Relaxed point defects in AgCd2AlSe4 (I-42m)

Each is one defect in a periodic cell, named by the atoms that it adds and removes. Nearby atoms may have rearranged, and its site needn't be the most stable one. Unless it was free, the lattice is the bulk crystal's, which may come from another functional.

One Se vacancy (Ag6Al6Cd12Se23, charge +2), relaxed in r2SCAN+rVV10:
47
Lattice="3.0251 -9.0752 -5.745 3.0251 9.0752 -5.745 9.0752 -3.0251 5.745" pbc="T T T"
Cd 6.105 -3.091 -8.645
Se 4.65 -1.4 -7.194
Se 7.466 -4.69 -7.12
Se 10.662 -1.47 -7.066
Se 4.603 4.605 -7.078
Al 6.047 -6.048 -5.785
Ag 9.048 -3.13 -5.769
Ag 3.05 -3.004 -5.735
Al 5.656 -0.385 -5.379
Se 13.483 -1.423 -4.458
Se 4.627 7.432 -4.473
Se 7.503 -7.331 -4.401
Se 10.736 -4.614 -4.419
Se 4.777 -4.546 -4.43
Se 7.503 -1.405 -4.438
Se 10.669 1.341 -4.431
Se 4.604 1.427 -4.409
Se 7.392 4.613 -4.433
Cd 6.499 -9.386 -3.304
Cd 2.732 -5.588 -3.335
Cd 12.033 -2.947 -2.863
Cd 12.054 3.016 -2.891
Cd 9.071 5.977 -2.88
Cd 9.197 -6.027 -2.85
Cd 6.121 -2.983 -2.767
Cd 2.948 0.022 -2.822
Cd 9.048 0.045 -2.816
Cd 6.1 2.97 -2.833
Se 7.766 -4.406 -1.359
Se 10.5 -7.682 -1.305
Se 4.419 -1.601 -1.329
Se 10.453 -1.59 -1.315
Se 1.581 1.645 -1.305
Se 7.661 1.605 -1.265
Se 10.485 4.41 -1.332
Al 9.053 -9.093 -0.059
Al 3.015 -3.048 -0.064
Al 9.094 -3.004 0.033
Ag 12.021 0.013 0.001
Al 9.091 3.03 0.017
Ag 6.017 -0.003 0.071
Ag 6.385 -5.715 0.372
Se 10.483 -4.442 1.345
Se 7.644 -1.646 1.352
Se 10.466 1.626 1.359
Cd 9.05 -0.009 2.855
Ag 9.058 -3.034 5.704

One Se vacancy (Ag6Al6Cd12Se23, charge -2), relaxed in r2SCAN+rVV10:
47
Lattice="3.0251 -9.0752 -5.745 3.0251 9.0752 -5.745 9.0752 -3.0251 5.745" pbc="T T T"
Ag 6.075 -0.078 -11.225
Cd 6.053 -2.876 -8.72
Cd 6.57 2.176 -7.628
Se 10.709 -1.338 -7.183
Se 4.863 4.557 -7.156
Se 7.364 -4.59 -7.116
Se 4.428 -1.539 -7.082
Al 5.721 0.219 -6.006
Ag 8.99 -2.865 -5.841
Al 6.032 -6.024 -5.71
Al 12.155 -0.095 -5.722
Al 6.03 6.044 -5.705
Ag 3.082 -3.298 -5.594
Se 7.269 -1.201 -4.629
Se 7.536 -7.474 -4.548
Se 10.657 -4.579 -4.54
Se 10.693 1.409 -4.495
Se 7.519 4.515 -4.521
Se 13.627 -1.277 -4.265
Se 4.432 1.42 -4.328
Se 4.584 -4.915 -4.182
Se 4.892 7.549 -4.225
Cd 5.998 -2.988 -3.09
Cd 9.064 -6.011 -2.959
Cd 12.132 -2.997 -2.982
Cd 9.015 -0.023 -3.023
Cd 12.166 2.881 -2.85
Cd 5.963 3.052 -2.91
Cd 9.056 5.99 -2.906
Cd 2.901 -0.048 -2.776
Cd 6.203 -8.199 -2.265
Se 10.428 -7.673 -1.366
Se 7.685 -4.32 -1.444
Se 4.431 -1.664 -1.356
Se 10.472 -1.575 -1.414
Se 7.682 1.653 -1.425
Se 1.547 1.624 -1.257
Se 10.563 4.429 -1.342
Ag 5.948 -6.232 -0.413
Al 9.116 -3.014 -0.055
Ag 6.123 -0.061 -0.097
Ag 12.126 0.109 -0.113
Al 9.069 3.059 -0.063
Se 10.466 -4.48 1.297
Se 7.71 -1.65 1.33
Se 10.451 1.663 1.3
Cd 9.086 0.02 2.883

One Se vacancy (Ag6Al6Cd12Se23, charge -1, atomic moments summing to 0.5 μB), relaxed in r2SCAN+rVV10:
47
Lattice="3.0251 -9.0752 -5.745 3.0251 9.0752 -5.745 9.0752 -3.0251 5.745" pbc="T T T"
Ag 6.081 -0.048 -11.271
Cd 6.076 -2.918 -8.709
Cd 6.525 2.37 -7.856
Se 4.826 4.578 -7.156
Se 7.381 -4.613 -7.091
Se 4.54 -1.459 -7.086
Se 10.714 -1.329 -7.145
Ag 8.871 2.715 -6.191
Al 5.868 0.194 -5.938
Ag 9.031 -2.923 -5.841
Al 6.031 -6.043 -5.703
Al 12.165 -0.055 -5.704
Al 6.048 6.064 -5.718
Ag 3.112 -3.208 -5.619
Se 7.342 -1.23 -4.595
Se 10.664 -4.602 -4.495
Se 10.656 1.423 -4.517
Se 7.522 4.525 -4.544
Se 7.477 -7.484 -4.45
Se 4.523 1.468 -4.403
Se 4.575 -4.883 -4.205
Se 13.626 -1.285 -4.242
Se 4.874 7.557 -4.23
Cd 6.011 -2.995 -3.046
Cd 12.115 -3.001 -2.955
Cd 9.033 0.003 -2.96
Cd 9.077 -6.032 -2.919
Cd 2.961 -0.016 -2.856
Cd 12.138 2.925 -2.883
Cd 6.005 3.074 -2.896
Cd 9.046 5.999 -2.912
Cd 6.012 -8.435 -2.37
Se 7.624 -4.399 -1.405
Se 4.433 -1.634 -1.369
Se 10.445 -1.609 -1.394
Se 7.666 1.651 -1.381
Se 10.472 -7.672 -1.341
Se 1.589 1.608 -1.29
Se 10.548 4.44 -1.336
Ag 12.082 0.112 -0.122
Al 9.066 -3.044 -0.049
Ag 6.073 -0.03 -0.038
Al 9.075 3.058 -0.043
Se 10.471 -4.467 1.285
Se 7.688 -1.646 1.327
Se 10.458 1.658 1.318
Cd 9.088 -0.002 2.88

One Al vacancy (Ag6Al5Cd12Se24, charge -3), relaxed in r2SCAN+rVV10:
47
Lattice="3.0251 -9.0752 -5.745 3.0251 9.0752 -5.745 9.0752 -3.0251 5.745" pbc="T T T"
Ag 6.023 -0.016 -11.387
Cd 5.918 -2.933 -8.53
Cd 8.994 0.144 -8.547
Se 7.454 -4.607 -7.075
Se 10.686 -1.39 -7.093
Se 4.67 4.624 -7.076
Se 4.753 -1.29 -6.974
Se 7.343 1.283 -6.984
Al 6.046 -5.994 -5.746
Al 12.083 -0.018 -5.718
Ag 8.994 -2.925 -5.558
Ag 3.136 2.961 -5.541
Se 7.465 -7.454 -4.462
Se 7.334 -1.288 -4.508
Se 4.755 1.27 -4.509
Se 4.635 -4.601 -4.428
Se 10.701 -4.647 -4.45
Se 10.669 1.39 -4.406
Se 7.441 4.618 -4.412
Se 4.676 7.429 -4.366
Se 13.477 -1.372 -4.348
Cd 6.188 -2.952 -2.959
Cd 9.023 -0.197 -2.951
Cd 5.871 2.952 -2.957
Cd 9.062 -6.034 -2.899
Cd 3.112 0.141 -2.932
Cd 12.121 2.977 -2.876
Cd 9.033 6.039 -2.878
Cd 3.197 -6.12 -2.799
Cd 12.174 -3.156 -2.775
Se 4.412 -1.652 -1.373
Se 7.701 1.637 -1.433
Se 10.453 -7.684 -1.338
Se 7.683 -4.436 -1.3
Se 10.519 -1.626 -1.293
Se 1.602 1.62 -1.287
Se 10.483 4.422 -1.339
Ag 5.962 -6.136 -0.191
Ag 12.146 -5.961 -0.22
Ag 6.078 -0.003 -0.116
Al 3.03 -3.022 0.003
Al 9.12 -3.038 0.016
Al 9.049 2.998 -0.038
Se 7.674 -1.632 1.333
Se 10.472 1.626 1.307
Se 10.498 -4.431 1.374
Cd 9.094 0.004 2.877

One Al vacancy (Ag6Al5Cd12Se24, charge -2, atomic moments summing to 0.7 μB), relaxed in r2SCAN+rVV10:
47
Lattice="3.0251 -9.0752 -5.745 3.0251 9.0752 -5.745 9.0752 -3.0251 5.745" pbc="T T T"
Ag 6.023 -0.006 -11.389
Cd 8.988 0.136 -8.554
Cd 5.919 -2.928 -8.542
Se 7.444 -4.609 -7.081
Se 10.682 -1.382 -7.092
Se 4.665 4.609 -7.072
Se 4.775 -1.283 -6.96
Se 7.35 1.289 -6.971
Al 6.045 -6.007 -5.746
Al 12.089 -0.019 -5.72
Al 6.048 6.049 -5.734
Ag 9.002 -2.945 -5.63
Ag 3.136 2.95 -5.589
Se 7.459 -7.456 -4.455
Se 7.347 -1.28 -4.507
Se 4.769 1.263 -4.492
Se 4.631 -4.599 -4.438
Se 10.695 -4.64 -4.44
Se 10.664 1.39 -4.413
Se 7.448 4.609 -4.425
Se 4.67 7.432 -4.368
Se 13.478 -1.372 -4.341
Cd 6.142 -2.937 -2.951
Cd 9.064 -6.047 -2.897
Cd 9.026 -0.152 -2.925
Cd 3.095 0.121 -2.925
Cd 5.91 2.963 -2.938
Cd 12.11 2.979 -2.876
Cd 9.029 6.03 -2.872
Cd 3.192 -6.117 -2.805
Cd 12.188 -3.162 -2.778
Se 4.399 -1.646 -1.368
Se 7.695 1.638 -1.406
Se 10.458 -7.681 -1.331
Se 7.68 -4.415 -1.33
Se 10.523 -1.631 -1.295
Se 1.603 1.616 -1.296
Se 10.487 4.424 -1.332
Ag 5.999 -6.129 -0.193
Ag 12.152 -5.958 -0.211
Ag 6.068 -0.005 -0.101
Al 9.105 -3.033 0.021
Al 9.06 3.005 -0.024
Se 7.661 -1.634 1.336
Se 10.479 1.612 1.316
Se 10.496 -4.44 1.359
Cd 9.081 -0.004 2.878

One interstitial Se atom (Ag6Al6Cd12Se25, charge -2), loosely relaxed in r2SCAN+rVV10:
49
Lattice="3.0251 -9.0752 -5.745 3.0251 9.0752 -5.745 9.0752 -3.0251 5.745" pbc="T T T"
Cd 6.204 -3.059 -8.538
Cd 6.131 3.068 -8.488
Cd 9.048 -0.067 -8.366
Se 10.89 -1.457 -7.126
Se 4.741 -1.371 -7.066
Se 4.578 4.641 -7.069
Se 7.523 -4.676 -6.903
Se 7.482 1.437 -6.879
Ag 3.08 -2.99 -5.82
Al 5.951 6.09 -5.759
Ag 3.276 -8.871 -5.714
Al 5.913 -6.055 -5.745
Ag 9.182 -2.906 -5.707
Ag 3.009 2.996 -5.688
Al 6.061 -0.008 -5.636
Ag 9.171 3.083 -5.528
Se 7.278 4.689 -4.451
Se 4.599 -4.597 -4.398
Se 10.86 -4.443 -4.394
Se 10.812 1.211 -4.43
Se 7.093 -7.493 -4.33
Se 7.459 -1.433 -4.322
Se 13.661 -1.375 -4.324
Se 4.615 1.366 -4.342
Se 4.684 7.525 -4.341
Cd 9.273 -6.277 -3.205
Cd 2.869 0.011 -2.9
Cd 6.185 -3.201 -2.818
Cd 12.176 -2.904 -2.794
Cd 11.948 3.006 -2.832
Cd 9.119 5.682 -2.794
Cd 9.043 -0.043 -2.73
Cd 5.994 2.932 -2.735
Se 8.488 2.44 -2.326
Se 4.283 -1.785 -1.567
Se 7.805 -4.714 -1.454
Se 1.545 1.805 -1.546
Se 10.603 -7.713 -1.325
Se 10.429 -1.68 -1.22
Se 10.737 4.544 -1.065
Ag 5.515 -0.115 -0.2
Al 9.255 -9.121 -0.012
Al 9.039 -3.255 -0.02
Al 9.072 2.976 -0.004
Se 7.407 1.309 0.579
Se 10.477 -4.577 1.332
Se 7.542 -2.029 1.267
Se 10.666 1.708 1.385
Cd 8.854 0.009 2.469

One interstitial Se atom (Ag6Al6Cd12Se25, charge -1, atomic moments summing to 0.7 μB), relaxed in r2SCAN+rVV10:
49
Lattice="3.0251 -9.0752 -5.745 3.0251 9.0752 -5.745 9.0752 -3.0251 5.745" pbc="T T T"
Cd 6.23 -3.028 -8.48
Cd 8.998 -0.043 -8.409
Se 4.722 -1.374 -7.054
Se 10.82 -1.409 -7.103
Se 4.608 4.604 -7.048
Se 7.546 -4.679 -6.893
Se 7.462 1.449 -6.902
Al 5.937 -6.076 -5.766
Ag 3.239 -8.89 -5.709
Ag 9.186 -2.919 -5.688
Ag 3.032 2.999 -5.669
Al 5.989 6.046 -5.743
Al 6.056 -0.004 -5.65
Ag 9.15 3.089 -5.569
Se 4.596 -4.615 -4.449
Se 10.884 -4.426 -4.36
Se 13.617 -1.339 -4.373
Se 10.802 1.312 -4.437
Se 7.354 4.667 -4.405
Se 4.683 7.49 -4.365
Se 7.144 -7.514 -4.346
Se 7.439 -1.451 -4.348
Se 4.602 1.336 -4.335
Cd 9.213 -6.184 -3.249
Cd 9.149 -0.138 -2.868
Cd 2.868 -0.018 -2.878
Cd 3.106 -6.015 -2.794
Cd 6.133 -3.195 -2.845
Cd 12.205 -2.865 -2.763
Cd 5.94 2.99 -2.824
Cd 12.035 3.008 -2.81
Cd 9.088 5.788 -2.735
Se 8.358 2.246 -2.141
Se 7.774 -4.664 -1.46
Se 4.29 -1.79 -1.531
Se 1.543 1.779 -1.534
Se 10.538 -7.689 -1.45
Se 10.445 -1.661 -1.197
Se 10.711 4.531 -1.119
Ag 12.11 -6.059 -0.129
Al 9.213 -9.067 -0.047
Al 9.033 -3.231 -0.03
Ag 5.572 -0.382 0.105
Al 9.166 3.049 0.091
Se 7.413 1.348 0.419
Se 10.479 -4.568 1.307
Se 7.569 -1.981 1.317
Se 10.706 1.723 1.419
Cd 8.919 0.034 2.458

One interstitial Ag atom (Ag7Al6Cd12Se24, charge +1), relaxed in r2SCAN+rVV10:
49
Lattice="3.0251 -9.0752 -5.745 3.0251 9.0752 -5.745 9.0752 -3.0251 5.745" pbc="T T T"
Cd 6.128 -3.06 -8.652
Cd 9.049 -0.02 -8.595
Cd 6.033 3.014 -8.6
Se 7.443 -4.683 -7.073
Se 4.698 -1.37 -7.099
Se 10.704 -1.426 -7.097
Se 7.438 1.393 -7.066
Se 4.637 4.66 -7.092
Ag 8.938 -2.908 -5.87
Ag 3.145 2.904 -5.873
Al 6.02 -6.064 -5.741
Ag 3.04 -3.026 -5.73
Al 6.07 0.025 -5.682
Al 12.047 -0.043 -5.698
Al 6.043 6.042 -5.74
Se 10.639 -4.604 -4.515
Se 7.406 -7.491 -4.428
Se 4.624 -4.668 -4.408
Se 7.419 -1.411 -4.361
Se 13.511 -1.412 -4.423
Se 4.633 1.372 -4.366
Se 10.664 1.395 -4.42
Se 7.434 4.629 -4.421
Se 4.641 7.463 -4.435
Cd 8.979 -6.064 -2.914
Cd 6.01 -3.056 -2.851
Cd 12.077 -2.959 -2.881
Cd 2.997 -0.043 -2.857
Cd 9.058 0.006 -2.871
Cd 6.051 3.018 -2.878
Cd 12.088 3.007 -2.897
Cd 9.064 6.024 -2.904
Ag 12.078 -6.073 -2.788
Se 10.486 4.431 -1.362
Se 10.418 -7.728 -1.344
Se 7.665 -4.441 -1.343
Se 4.413 -1.639 -1.325
Se 10.448 -1.624 -1.333
Se 1.612 1.611 -1.346
Se 7.648 1.607 -1.336
Al 9.073 3.027 -0.08
Ag 6.034 -6.046 -0.026
Al 9.066 -3.048 -0.005
Ag 6.02 -0.004 -0.018
Se 10.512 1.559 1.229
Se 10.469 -4.446 1.318
Se 7.639 -1.648 1.291
Cd 9.055 -0.098 2.842
Ag 9.068 -3.03 5.716

One interstitial Al atom (Ag6Al7Cd12Se24, charge +3), relaxed in r2SCAN+rVV10:
49
Lattice="3.0251 -9.0752 -5.745 3.0251 9.0752 -5.745 9.0752 -3.0251 5.745" pbc="T T T"
Cd 6.281 -2.939 -8.399
Se 4.571 -1.451 -7.1
Se 10.648 -1.264 -7.087
Se 7.411 1.402 -7.089
Se 7.55 -4.726 -7.029
Se 4.642 4.679 -7.038
Ag 9.074 -2.92 -5.82
Al 5.995 -0.005 -5.819
Ag 3.041 3.056 -5.766
Al 6.097 -6.074 -5.679
Ag 3.059 -3.074 -5.674
Ag 15.074 -2.932 -5.68
Al 6.046 6.068 -5.7
Se 7.314 -1.477 -4.485
Se 4.545 1.327 -4.473
Se 7.512 -7.471 -4.387
Se 4.688 -4.664 -4.397
Se 10.627 -4.564 -4.422
Se 13.512 -1.268 -4.398
Se 10.725 1.514 -4.424
Se 7.481 4.625 -4.424
Se 4.586 7.459 -4.43
Cd 9.031 -0.017 -3.297
Cd 12.295 -3.083 -3.065
Cd 5.849 3.071 -3.111
Cd 5.975 -9.017 -2.938
Cd 9.046 -6.006 -2.868
Cd 3.047 -5.972 -2.825
Cd 6.004 -3.045 -2.815
Cd 3.046 -0.078 -2.836
Cd 12.116 3.056 -2.816
Cd 8.829 5.98 -2.672
Se 10.319 -1.541 -1.359
Se 7.796 1.577 -1.362
Se 10.435 -7.566 -1.284
Se 7.646 -4.429 -1.311
Se 4.453 -1.624 -1.263
Se 10.496 4.503 -1.308
Se 1.725 1.54 -1.246
Ag 6.02 -6.085 -0.062
Al 9.057 -9.001 0.008
Al 9.083 -3.146 0.029
Ag 6.062 -0.004 0.023
Al 9.049 0.01 0.007
Al 9.052 3.176 0.018
Se 10.508 -4.46 1.354
Se 7.817 -1.559 1.399
Se 10.318 1.571 1.366
Cd 9.094 -0.015 3.309

Se in place of one Ag atom (Ag5Al6Cd12Se25, charge +1), relaxed in r2SCAN+rVV10:
48
Lattice="3.0251 -9.0752 -5.745 3.0251 9.0752 -5.745 9.0752 -3.0251 5.745" pbc="T T T"
Cd 5.958 -3.045 -8.685
Se 7.449 -4.615 -7.152
Se 4.64 -1.379 -7.149
Se 10.721 -1.396 -7.146
Se 7.427 1.41 -7.064
Se 4.618 4.622 -7.091
Ag 9.09 -2.995 -5.815
Ag 3.042 -2.941 -5.756
Al 6.022 -0.006 -5.758
Al 6.143 -5.936 -5.671
Ag 9.061 3.006 -5.711
Se 3.559 -8.556 -5.373
Se 10.649 -4.68 -4.487
Se 7.436 -1.424 -4.467
Se 7.481 -7.431 -4.412
Se 4.646 -4.592 -4.423
Se 13.463 -1.296 -4.416
Se 4.59 1.368 -4.418
Se 10.678 1.378 -4.4
Se 7.426 4.612 -4.385
Se 4.746 7.405 -4.402
Cd 12.055 -3.087 -2.961
Cd 3.042 -0.165 -2.954
Cd 3.076 -6.006 -2.858
Cd 9.082 -6.011 -2.863
Cd 6.087 -3.011 -2.867
Cd 9.042 -0.049 -2.897
Cd 6.032 2.953 -2.876
Cd 6.064 -9 -2.845
Cd 11.992 3.021 -2.797
Cd 9.1 5.905 -2.794
Se 10.479 -1.668 -1.378
Se 1.727 1.715 -1.354
Se 10.495 -7.624 -1.316
Se 7.649 -4.447 -1.321
Se 4.44 -1.642 -1.319
Se 7.613 1.524 -1.339
Se 10.481 4.393 -1.185
Al 9.022 -9.021 -0.081
Al 3.058 -3.108 -0.063
Al 9.078 -3.047 -0.019
Ag 12.067 -0.033 -0.033
Al 9.022 2.948 -0.049
Ag 6.046 -0.065 0.067
Se 10.401 -4.492 1.348
Se 10.422 1.541 1.321
Se 7.635 -1.729 1.356
Cd 8.907 0.001 2.811

Se in place of one Al atom (Ag6Al5Cd12Se25, charge +1), relaxed in r2SCAN+rVV10:
48
Lattice="3.0251 -9.0752 -5.745 3.0251 9.0752 -5.745 9.0752 -3.0251 5.745" pbc="T T T"
Cd 6.085 -3.054 -8.661
Se 7.437 -4.647 -7.071
Se 4.549 -1.524 -7.1
Se 10.704 -1.417 -7.086
Se 7.573 1.537 -7.133
Se 4.648 4.658 -7.074
Ag 9.148 -3.1 -5.795
Al 6.047 -6.061 -5.743
Se 6.062 0.015 -5.721
Al 12.093 -0.016 -5.739
Se 7.459 -7.459 -4.433
Se 10.708 -4.683 -4.405
Se 4.655 -4.65 -4.417
Se 7.569 -1.559 -4.362
Se 13.503 -1.421 -4.415
Se 10.698 1.392 -4.414
Se 4.518 1.538 -4.361
Se 7.449 4.658 -4.414
Se 4.639 7.469 -4.422
Cd 6.093 -9.103 -2.903
Cd 9.072 -6.078 -2.886
Cd 2.98 -6.01 -2.915
Cd 12.076 -3.02 -2.901
Cd 12.089 3.018 -2.869
Cd 6.008 -3.071 -2.812
Cd 2.976 -0.024 -2.834
Cd 9.118 -0.002 -2.849
Cd 6.083 3.066 -2.832
Se 7.716 -4.423 -1.351
Se 10.454 -7.703 -1.344
Se 4.427 -1.609 -1.323
Se 10.501 -1.637 -1.321
Se 1.608 1.633 -1.329
Se 7.68 1.609 -1.349
Se 10.477 4.423 -1.339
Ag 12.026 -6.123 0.035
Ag 6.121 -5.975 0.037
Al 3.023 -3.015 0.004
Al 9.085 -3.022 0.013
Ag 6.066 0.004 -0.009
Ag 12.024 0.082 -0.036
Al 9.08 3.021 -0.018
Se 10.474 -4.437 1.34
Se 7.669 -1.628 1.319
Se 10.441 1.632 1.36
Cd 6.064 -3.03 2.863
Cd 9.052 -0.023 2.872
Ag 9.067 -3.026 5.715

Ag in place of one Se atom (Ag7Al6Cd12Se23, charge +3), loosely relaxed in r2SCAN+rVV10:
48
Lattice="3.0251 -9.0752 -5.745 3.0251 9.0752 -5.745 9.0752 -3.0251 5.745" pbc="T T T"
Cd 6.126 -3.085 -8.688
Se 4.718 -1.361 -7.246
Se 4.641 4.653 -7.198
Se 7.475 -4.662 -7.132
Se 10.664 -1.491 -7.131
Al 6.073 -6.023 -5.789
Ag 9.121 -3.174 -5.788
Ag 3.119 -2.959 -5.808
Ag 5.981 2.86 -5.681
Ag 3.092 2.964 -5.742
Al 5.696 -0.488 -5.354
Se 10.556 1.296 -4.563
Se 4.821 -4.485 -4.464
Se 7.577 -1.464 -4.452
Se 13.445 -1.41 -4.495
Se 4.619 7.454 -4.525
Se 7.505 -7.271 -4.364
Se 10.79 -4.645 -4.431
Se 7.368 4.698 -4.337
Se 4.581 1.217 -4.225
Cd 2.764 -5.578 -3.493
Cd 6.534 -9.403 -3.388
Cd 11.923 2.963 -3.085
Cd 12.044 -2.949 -2.882
Cd 9.222 -5.977 -2.822
Cd 6.187 -2.989 -2.766
Cd 9.094 -0.022 -2.811
Cd 6.117 2.916 -2.668
Cd 2.721 -0.156 -2.627
Se 10.523 -7.663 -1.313
Se 7.737 -4.446 -1.298
Se 4.478 -1.599 -1.325
Se 10.504 -1.616 -1.286
Se 1.554 1.705 -1.288
Se 10.564 4.326 -1.333
Se 7.719 1.523 -1.231
Al 9.042 -9.095 -0.135
Al 3.023 -3.003 -0.091
Al 9.101 -3.019 0.031
Al 9.139 2.978 0.025
Ag 5.969 0.034 0.149
Ag 6.162 -5.777 0.3
Se 10.486 -4.502 1.309
Se 7.663 -1.631 1.329
Se 10.555 1.57 1.314
Cd 9.059 0.036 2.816
Cd 6.222 -3.05 2.972
Ag 9.031 -3.003 5.681

Ag in place of one Se atom (Ag7Al6Cd12Se23, charge -1), relaxed in r2SCAN+rVV10:
48
Lattice="3.0251 -9.0752 -5.745 3.0251 9.0752 -5.745 9.0752 -3.0251 5.745" pbc="T T T"
Cd 6.058 -2.825 -8.732
Cd 6.006 2.524 -8.096
Se 7.321 -4.582 -7.154
Se 10.752 -1.409 -7.184
Se 4.333 -1.566 -7.098
Se 4.724 4.655 -7.04
Ag 7.575 1.098 -6.532
Ag 8.909 -2.839 -5.902
Al 5.451 0.145 -5.867
Al 6.025 -6.022 -5.733
Al 12.143 -0.112 -5.737
Ag 3.052 -3.342 -5.571
Al 6.09 6.032 -5.637
Ag 3.166 8.824 -5.524
Se 7.659 -7.424 -4.701
Se 10.629 -4.539 -4.628
Se 7.215 -1.201 -4.618
Se 7.586 4.445 -4.584
Se 13.603 -1.452 -4.395
Se 10.756 1.325 -4.393
Se 4.596 -4.912 -4.165
Se 4.316 1.451 -4.233
Se 4.984 7.539 -4.154
Cd 9.133 -5.986 -3.016
Cd 5.966 -2.98 -3.041
Cd 12.024 -3.023 -2.984
Cd 8.964 -0.037 -2.991
Cd 12.143 2.95 -2.863
Cd 5.985 3.091 -2.938
Cd 9.057 5.936 -2.935
Cd 2.82 -0.063 -2.688
Cd 6.578 -8.177 -2.438
Se 7.807 -4.218 -1.537
Se 10.394 -7.665 -1.359
Se 10.493 -1.53 -1.401
Se 7.665 1.667 -1.439
Se 4.414 -1.666 -1.341
Se 10.557 4.426 -1.34
Se 1.493 1.633 -1.205
Ag 6.471 -6.163 -0.471
Ag 6.207 -0.153 -0.153
Al 9.059 3.06 -0.077
Al 9.168 -2.977 -0.028
Ag 12.038 0.131 -0.015
Se 10.488 -4.483 1.295
Se 7.732 -1.667 1.356
Se 10.404 1.711 1.357
Cd 9.066 0.028 2.907

Ag in place of one Se atom (Ag7Al6Cd12Se23, charge -3), relaxed in r2SCAN+rVV10:
48
Lattice="3.0251 -9.0752 -5.745 3.0251 9.0752 -5.745 9.0752 -3.0251 5.745" pbc="T T T"
Cd 6.769 1.39 -9.255
Cd 6.062 -2.83 -8.678
Se 10.477 -1.173 -7.302
Se 7.424 -4.566 -7.162
Se 4.947 4.353 -7.124
Se 4.575 -1.374 -7.034
Ag 6.832 2.322 -6.694
Ag 9.019 -2.849 -5.842
Al 11.916 0.018 -5.838
Al 6.058 -5.928 -5.747
Ag 3.07 -3.098 -5.725
Al 5.9 0.292 -5.72
Al 6.043 5.881 -5.686
Ag 3.147 3.122 -5.642
Se 7.511 -7.397 -4.558
Se 13.312 -1.386 -4.568
Se 10.686 -4.536 -4.519
Se 7.322 -1.32 -4.444
Se 7.565 4.509 -4.379
Se 4.837 7.428 -4.385
Se 4.568 -4.755 -4.339
Se 10.683 1.417 -4.311
Se 4.33 1.275 -4.106
Cd 9.056 -5.967 -3
Cd 5.978 -3.049 -2.975
Cd 12.112 -2.968 -2.87
Cd 9.013 -0.06 -2.882
Cd 5.965 2.955 -2.921
Cd 8.953 6.108 -2.79
Cd 12.287 2.767 -2.722
Cd 2.785 -0.133 -2.553
Cd 6.124 -7.833 -2.123
Se 7.796 -4.251 -1.402
Se 10.476 4.334 -1.446
Se 10.357 -7.594 -1.35
Se 4.425 -1.743 -1.262
Se 10.54 -1.528 -1.261
Se 7.643 1.612 -1.323
Se 1.479 1.713 -1.206
Ag 6.28 -6.009 -0.101
Ag 6.061 -0.097 0.012
Al 9.051 3.052 -0.031
Al 9.159 -2.977 0.055
Ag 12.027 5.811 0.055
Se 10.438 -4.504 1.399
Se 7.7 -1.65 1.422
Se 10.446 1.696 1.355
Cd 9.03 0.092 2.92

Ag in place of one Se atom (Ag7Al6Cd12Se23, charge +2, atomic moments summing to 0.5 μB), relaxed in r2SCAN+rVV10:
48
Lattice="3.0251 -9.0752 -5.745 3.0251 9.0752 -5.745 9.0752 -3.0251 5.745" pbc="T T T"
Cd 6.041 -3.018 -8.617
Se 10.72 -1.502 -7.108
Se 4.686 -1.337 -7.1
Se 4.617 4.626 -7.125
Se 7.428 -4.588 -7.045
Ag 6.299 2.537 -6.063
Al 6.032 -6.022 -5.766
Ag 3.081 -3.001 -5.78
Ag 9.09 -3.064 -5.712
Ag 3.117 2.955 -5.673
Al 5.959 -0.019 -5.618
Se 10.601 1.327 -4.553
Se 7.515 -1.351 -4.456
Se 4.622 7.459 -4.453
Se 7.506 -7.305 -4.401
Se 4.694 -4.585 -4.412
Se 10.756 -4.634 -4.421
Se 13.463 -1.433 -4.444
Se 7.345 4.597 -4.392
Se 4.586 1.333 -4.194
Cd 6.507 -9.361 -3.287
Cd 2.952 -5.943 -3.108
Cd 6.098 -2.942 -2.89
Cd 9.174 5.942 -2.857
Cd 9.171 -5.978 -2.821
Cd 12.061 -2.999 -2.837
Cd 9.096 -0.006 -2.834
Cd 2.819 -0.131 -2.733
Cd 6.027 2.988 -2.661
Se 7.674 -4.388 -1.363
Se 10.512 -7.669 -1.338
Se 4.438 -1.629 -1.306
Se 10.499 -1.591 -1.283
Se 7.71 1.581 -1.273
Se 1.578 1.664 -1.312
Se 10.555 4.335 -1.341
Al 9.089 -9.094 -0.088
Al 2.99 -3.023 -0.043
Al 9.068 -3.005 -0.002
Al 9.12 2.997 0.031
Ag 6.098 -5.9 0.103
Ag 6.008 0.027 0.069
Se 10.458 -4.476 1.284
Se 7.638 -1.642 1.331
Se 10.531 1.595 1.339
Cd 8.977 -6.123 2.704
Cd 9.061 0.005 2.825
Ag 9.041 -3.012 5.695

Ag in place of one Se atom (Ag7Al6Cd12Se23, charge -2, atomic moments summing to 0.6 μB), relaxed in r2SCAN+rVV10:
48
Lattice="3.0251 -9.0752 -5.745 3.0251 9.0752 -5.745 9.0752 -3.0251 5.745" pbc="T T T"
Cd 6.702 1.635 -9.232
Cd 6.065 -2.889 -8.718
Se 10.501 -1.187 -7.285
Se 7.423 -4.578 -7.141
Se 4.531 -1.472 -7.066
Se 4.966 4.431 -7.12
Ag 6.829 2.316 -6.638
Al 6.068 -5.969 -5.759
Ag 9.043 -2.856 -5.839
Al 11.949 -0.002 -5.825
Al 5.868 0.164 -5.847
Ag 3.029 -3.149 -5.673
Ag 3.111 3.168 -5.739
Al 6.03 5.979 -5.675
Ag 3.014 8.863 -5.614
Se 13.304 -1.462 -4.55
Se 7.436 -7.45 -4.491
Se 10.656 -4.58 -4.524
Se 7.302 -1.329 -4.492
Se 7.523 4.553 -4.378
Se 4.576 -4.796 -4.33
Se 4.419 1.342 -4.257
Se 10.707 1.405 -4.316
Se 4.853 7.504 -4.291
Cd 9.042 -6.007 -2.993
Cd 5.974 -3.049 -2.948
Cd 12.052 -3.03 -2.857
Cd 8.996 -0.061 -2.917
Cd 5.975 2.973 -2.887
Cd 8.992 6.086 -2.774
Cd 2.891 -0.08 -2.678
Cd 12.274 2.809 -2.732
Cd 6.145 -7.836 -2.015
Se 7.796 -4.262 -1.409
Se 10.506 4.352 -1.396
Se 10.371 -7.621 -1.346
Se 4.433 -1.689 -1.274
Se 10.518 -1.53 -1.29
Se 7.645 1.603 -1.337
Se 1.528 1.66 -1.233
Ag 6.266 -5.957 -0.047
Al 9.148 -2.969 0.047
Ag 6.054 -0.049 0.039
Al 9.054 3.036 -0.032
Se 10.433 1.659 1.348
Se 10.448 -4.481 1.39
Se 7.683 -1.648 1.407
Cd 9.033 0.049 2.933
